Relaxed structures from a DFT study of Pt(MeCp)Me3 adsorbed on bare Rh(111)

They can include metastable forms and reference structures, such as a clean host or a free molecule. Learned potentials proposed many of the starting structures, and made any amorphous part.

A slab (C9H16PtRh64), relaxed in r2SCAN+rVV10 with the first 32 atoms held:
90
Lattice="10.7142 0 0 -5.3571 9.2788 0 0 0 27" pbc="T T F"
Rh 0 1.546 5
Rh 2.679 1.546 5
Rh 5.357 1.546 5
Rh 8.036 1.546 5
Rh -1.339 3.866 5
Rh 1.339 3.866 5
Rh 4.018 3.866 5
Rh 6.696 3.866 5
Rh -2.679 6.186 5
Rh 0 6.186 5
Rh 2.679 6.186 5
Rh 5.357 6.186 5
Rh -4.018 8.506 5
Rh -1.339 8.506 5
Rh 1.339 8.506 5
Rh 4.018 8.506 5
Rh 1.339 0.773 7.187
Rh 4.018 0.773 7.187
Rh 6.696 0.773 7.187
Rh 9.375 0.773 7.187
Rh 0 3.093 7.187
Rh 2.679 3.093 7.187
Rh 5.357 3.093 7.187
Rh 8.036 3.093 7.187
Rh -1.339 5.413 7.187
Rh 1.339 5.413 7.187
Rh 4.018 5.413 7.187
Rh 6.696 5.413 7.187
Rh -2.679 7.732 7.187
Rh 0 7.732 7.187
Rh 2.679 7.732 7.187
Rh 5.357 7.732 7.187
Rh 2.674 -0.001 9.33
Rh 10.707 0 9.332
Rh 4.009 2.328 9.33
Rh 9.374 2.313 9.313
Rh -2.668 4.634 9.339
Rh 2.661 4.649 9.338
Rh 5.345 4.635 9.344
Rh 4.009 6.948 9.342
Rh 6.683 6.96 9.317
Rh -0.004 9.277 9.331
Rh 2.668 9.275 9.335
Rh 1.333 2.339 9.358
Rh 6.695 2.345 9.362
Rh 0.008 4.653 9.376
Rh -1.339 6.946 9.357
Rh 1.319 6.949 9.354
Rh -0.014 1.529 11.483
Rh 2.682 1.513 11.478
Rh 5.351 1.538 11.483
Rh 8.036 1.53 11.49
Rh -1.321 3.812 11.477
Rh 4.011 3.846 11.485
Rh -2.679 6.223 11.467
Rh 2.657 6.206 11.513
Rh 5.359 6.219 11.465
Rh -4.026 8.515 11.481
Rh -1.345 8.524 11.496
Rh 1.32 8.528 11.481
Rh 4.009 8.515 11.484
Rh 6.702 3.866 11.567
Rh 1.341 3.825 11.695
Rh -0.051 6.196 11.818
H 6.174 4.002 13.386
C 2.322 5.855 13.525
C 2.359 4.383 13.554
H 6.145 5.838 13.583
Pt -1.889 5.064 13.693
C 0.903 6.227 13.729
H 3.27 3.821 13.772
C 1.042 3.882 13.815
C 6.693 4.915 13.839
H 3.115 6.429 14.008
H 0.881 2.882 14.204
H 0.706 7.199 14.178
C 0.204 5.034 14.321
H 7.828 2.777 14.581
H -3.088 7.196 14.703
H 6.496 4.712 14.897
H -1.153 2.838 14.957
C 8.633 3.402 14.967
C -2.227 6.626 15.053
H -1.346 7.265 15.064
C 0.33 5.067 15.854
H 8.4 3.743 15.977
H -2.422 6.217 16.046
H 1.394 5.127 16.112
H -0.072 4.168 16.318
H -0.164 5.934 16.286

A slab (C9H16PtRh64), relaxed in r2SCAN+rVV10 with the first 32 atoms held:
90
Lattice="10.7142 0 0 -5.3571 9.2788 0 0 0 27" pbc="T T F"
Rh 0 1.546 5
Rh 2.679 1.546 5
Rh 5.357 1.546 5
Rh 8.036 1.546 5
Rh -1.339 3.866 5
Rh 1.339 3.866 5
Rh 4.018 3.866 5
Rh 6.696 3.866 5
Rh -2.679 6.186 5
Rh 0 6.186 5
Rh 2.679 6.186 5
Rh 5.357 6.186 5
Rh -4.018 8.506 5
Rh -1.339 8.506 5
Rh 1.339 8.506 5
Rh 4.018 8.506 5
Rh 1.339 0.773 7.187
Rh 4.018 0.773 7.187
Rh 6.696 0.773 7.187
Rh 9.375 0.773 7.187
Rh 0 3.093 7.187
Rh 2.679 3.093 7.187
Rh 5.357 3.093 7.187
Rh 8.036 3.093 7.187
Rh -1.339 5.413 7.187
Rh 1.339 5.413 7.187
Rh 4.018 5.413 7.187
Rh 6.696 5.413 7.187
Rh -2.679 7.732 7.187
Rh 0 7.732 7.187
Rh 2.679 7.732 7.187
Rh 5.357 7.732 7.187
Rh 2.676 0.003 9.33
Rh 1.324 2.318 9.327
Rh 4.025 2.316 9.327
Rh 6.703 2.31 9.348
Rh 9.362 2.314 9.344
Rh -0.005 4.646 9.332
Rh 5.353 4.644 9.332
Rh 8.031 4.638 9.331
Rh 2.673 4.658 9.334
Rh -1.339 6.964 9.329
Rh 4.01 6.979 9.348
Rh 6.687 6.965 9.329
Rh 8.03 0.001 9.359
Rh 1.339 6.978 9.351
Rh 0.019 9.269 9.359
Rh 5.337 9.273 9.352
Rh 0.028 1.573 11.467
Rh 2.665 1.557 11.479
Rh 5.308 1.578 11.474
Rh -1.344 3.886 11.487
Rh 1.333 3.871 11.485
Rh 4.004 3.875 11.482
Rh 6.685 3.891 11.486
Rh -2.686 6.188 11.488
Rh -0.027 6.182 11.483
Rh 2.668 6.153 11.467
Rh 5.372 6.174 11.48
Rh -4.003 8.501 11.484
Rh -1.373 8.498 11.482
Rh 8.02 1.581 11.563
Rh 4.033 8.502 11.636
Rh 1.303 8.516 11.706
C 9.227 0.134 13.616
C 6.832 0.093 13.729
C 8.015 0.988 13.654
C 1.962 7.997 13.743
C 3.442 8.006 13.673
H 5.152 1.455 13.759
H 10.22 0.502 13.851
H 4.056 7.153 13.936
H 8.013 1.987 14.089
H 1.394 7.137 14.081
H -0.6 9.073 14.224
C 5.524 0.567 14.298
H 5.63 0.87 15.344
Pt 3.05 9 15.783
H 0.175 0.147 16.323
H -0.767 1.658 16.511
H 4.274 6.845 16.519
C 9.982 0.59 16.735
H 2.505 6.648 16.706
C 3.356 7.309 16.882
H 7.053 1.436 17.174
C 7.255 0.374 17.334
H 0.963 9.088 17.314
H 9.943 0.432 17.811
H 3.443 7.527 17.945
H 7.734 0.242 18.303

A slab (C9H16PtRh64), relaxed in rev-vdW-DF2 with the first 32 atoms held:
90
Lattice="10.7806 0 0 -5.3903 9.3363 0 0 0 27.1674" pbc="T T F"
Rh 0 1.556 5.031
Rh 2.696 1.556 5.031
Rh 5.39 1.556 5.031
Rh 8.086 1.556 5.031
Rh -1.347 3.89 5.031
Rh 1.347 3.89 5.031
Rh 4.043 3.89 5.031
Rh 6.737 3.89 5.031
Rh -2.696 6.224 5.031
Rh 0 6.224 5.031
Rh 2.696 6.224 5.031
Rh 5.39 6.224 5.031
Rh -4.043 8.559 5.031
Rh -1.347 8.559 5.031
Rh 1.347 8.559 5.031
Rh 4.043 8.559 5.031
Rh 1.347 0.778 7.232
Rh 4.043 0.778 7.232
Rh 6.737 0.778 7.232
Rh 9.433 0.778 7.232
Rh 0 3.112 7.232
Rh 2.696 3.112 7.232
Rh 5.39 3.112 7.232
Rh 8.086 3.112 7.232
Rh -1.347 5.447 7.232
Rh 1.347 5.447 7.232
Rh 4.043 5.447 7.232
Rh 6.738 5.447 7.232
Rh -2.696 7.78 7.232
Rh 0 7.78 7.232
Rh 2.696 7.78 7.232
Rh 5.39 7.78 7.232
Rh 2.69 0 9.389
Rh 10.775 0.004 9.388
Rh -1.344 2.348 9.4
Rh 4.03 2.34 9.39
Rh 6.734 2.343 9.39
Rh 1.342 2.358 9.42
Rh -2.688 4.669 9.389
Rh 2.675 4.676 9.398
Rh 5.375 4.664 9.394
Rh -4.035 6.998 9.397
Rh -1.337 6.987 9.421
Rh 1.323 6.991 9.417
Rh 4.03 6.996 9.393
Rh -0.007 9.331 9.391
Rh 2.685 9.333 9.392
Rh 0.006 4.676 9.457
Rh -0.007 1.538 11.548
Rh 6.703 3.887 11.548
Rh 5.389 6.245 11.536
Rh 1.331 8.583 11.55
Rh 2.696 1.527 11.551
Rh 8.077 1.545 11.552
Rh 5.385 1.55 11.554
Rh -1.379 3.866 11.58
Rh 4.054 3.874 11.562
Rh -2.72 6.243 11.56
Rh 2.691 6.245 11.565
Rh -4.061 8.563 11.55
Rh -1.349 8.579 11.558
Rh 4.04 8.566 11.553
Rh 1.363 3.847 11.777
Rh -0.015 6.223 11.893
C 2.438 4.446 13.637
C 2.433 5.92 13.598
Pt -1.862 5.239 13.804
C 1.025 6.328 13.804
H 7.947 2.633 13.947
H 3.34 3.865 13.879
C 1.106 3.974 13.905
H -1.044 2.53 14.04
H 3.245 6.487 14.072
H -3.002 7.726 14.127
H 6.424 4.218 14.211
H 0.841 7.314 14.244
H -1.219 7.906 14.185
H 0.932 2.989 14.342
C 8.861 3.134 14.305
C 0.283 5.158 14.349
H 6.371 6.018 14.32
C -2.066 7.261 14.465
C 6.947 5.117 14.572
H 8.791 3.214 15.405
H -2.104 7.158 15.563
H 7.079 5.048 15.664
C 0.156 5.198 15.885
H -0.351 6.105 16.238
H -0.359 4.317 16.288
H 1.182 5.205 16.3

A slab (C9H16PtRh64), relaxed in vdW-DF2 with the first 32 atoms held:
90
Lattice="11.1738 0 0 -5.5869 9.6768 0 0 0 28.1583" pbc="T T F"
Rh 0 1.612 5.215
Rh 2.794 1.612 5.215
Rh 5.587 1.612 5.215
Rh 8.381 1.612 5.215
Rh -1.396 4.032 5.215
Rh 1.396 4.032 5.215
Rh 4.19 4.032 5.215
Rh 6.983 4.032 5.215
Rh -2.794 6.451 5.215
Rh 0 6.451 5.215
Rh 2.794 6.451 5.215
Rh 5.587 6.451 5.215
Rh -4.19 8.871 5.215
Rh -1.396 8.871 5.215
Rh 1.396 8.871 5.215
Rh 4.19 8.871 5.215
Rh 1.396 0.806 7.495
Rh 4.19 0.806 7.495
Rh 6.983 0.806 7.495
Rh 9.777 0.806 7.495
Rh 0 3.226 7.495
Rh 2.794 3.226 7.495
Rh 5.587 3.226 7.495
Rh 8.381 3.226 7.495
Rh -1.396 5.645 7.495
Rh 1.396 5.645 7.495
Rh 4.19 5.645 7.495
Rh 6.983 5.645 7.495
Rh -2.794 8.064 7.495
Rh 0 8.064 7.495
Rh 2.794 8.064 7.495
Rh 5.587 8.064 7.495
Rh 2.787 -0.001 9.726
Rh 11.169 0.005 9.727
Rh -1.39 2.438 9.74
Rh 4.174 2.423 9.721
Rh 6.982 2.426 9.721
Rh -2.779 4.842 9.725
Rh 2.767 4.849 9.743
Rh 5.574 4.839 9.722
Rh -4.178 7.253 9.739
Rh 4.171 7.25 9.737
Rh -0.007 9.666 9.723
Rh 2.786 9.671 9.725
Rh 1.388 2.454 9.775
Rh 0.008 4.848 9.807
Rh -1.383 7.237 9.769
Rh 1.373 7.241 9.762
Rh 4.217 4.005 11.947
Rh 6.943 4.02 11.948
Rh 5.583 6.469 11.949
Rh -0.011 1.598 11.97
Rh 2.795 1.587 11.973
Rh 5.582 1.604 11.968
Rh 8.372 1.599 11.963
Rh -1.439 4.013 12.014
Rh -2.817 6.465 11.996
Rh 2.779 6.466 12.016
Rh -4.207 8.876 11.968
Rh -1.397 8.897 11.971
Rh 1.379 8.902 11.961
Rh 4.187 8.877 11.972
Rh 1.412 3.981 12.279
Rh -0.022 6.462 12.382
C 2.428 6.136 14.122
C 2.455 4.665 14.232
H 3.365 4.099 14.4
Pt -1.977 5.397 14.355
C 1.024 6.535 14.385
C 1.149 4.183 14.534
H 3.243 6.73 14.534
H 8.302 2.745 14.607
H -1.093 2.707 14.724
H -3.104 7.928 14.723
H 6.693 4.347 14.819
H 0.834 7.521 14.795
H 0.974 3.199 14.946
H 6.609 6.136 14.892
H -1.333 8.073 14.866
C 9.184 3.26 14.983
C 0.308 5.364 14.951
C -2.199 7.458 15.1
C 7.184 5.255 15.168
H 9.103 3.37 16.067
H -2.286 7.316 16.179
H 7.323 5.214 16.251
C 0.123 5.425 16.491
H -0.407 6.321 16.806
H -0.389 4.548 16.883
H 1.125 5.455 16.941
